Relaxed structures: Co3AsO8

In Co3AsO8 at 20 GPa, every As atom was replaced by P or Bi. Each began in the structure of Co3AsO8, and the atoms and the lattice relaxed at 20 GPa within its symmetry.

Co3PO8 (R-3m), at 20 GPa, spin-polarized, relaxed in r2SCAN (VASP):
{"group": "R-3m", "cell": {"a": 5.318, "c": 12.743}, "sites": [["Co", "9d", 0, 0.5, 0.5], ["O", "6c", 0, 0, 0.2414], ["O", "18h", 0.0354, 0.5177, 0.7442], ["P", "3a", 0, 0, 0]]}

Co3PO8 (R-3m), at 20 GPa, spin-polarized, relaxed in PBEsol (VASP):
{"group": "R-3m", "cell": {"a": 5.274, "c": 12.781}, "sites": [["Co", "9d", 0, 0.5, 0.5], ["O", "6c", 0, 0, 0.2429], ["O", "18h", 0.0322, 0.5161, 0.7444], ["P", "3a", 0, 0, 0]]}

Co3BiO8 (R-3m), at 20 GPa, spin-polarized, relaxed in r2SCAN (VASP):
{"group": "R-3m", "cell": {"a": 5.265, "c": 15.107}, "sites": [["Bi", "3a", 0, 0, 0], ["Co", "9d", 0, 0.5, 0.5], ["O", "6c", 0, 0, 0.2344], ["O", "18h", 0.0003, 0.5002, 0.7636]]}

Co3BiO8 (R-3m), at 20 GPa, spin-polarized, relaxed in PBEsol (VASP):
{"group": "R-3m", "cell": {"a": 5.237, "c": 15.167}, "sites": [["Bi", "3a", 0, 0, 0], ["Co", "9d", 0, 0.5, 0.5], ["O", "6c", 0, 0, 0.2345], ["O", "18h", 0.0021, 0.501, 0.2351]]}
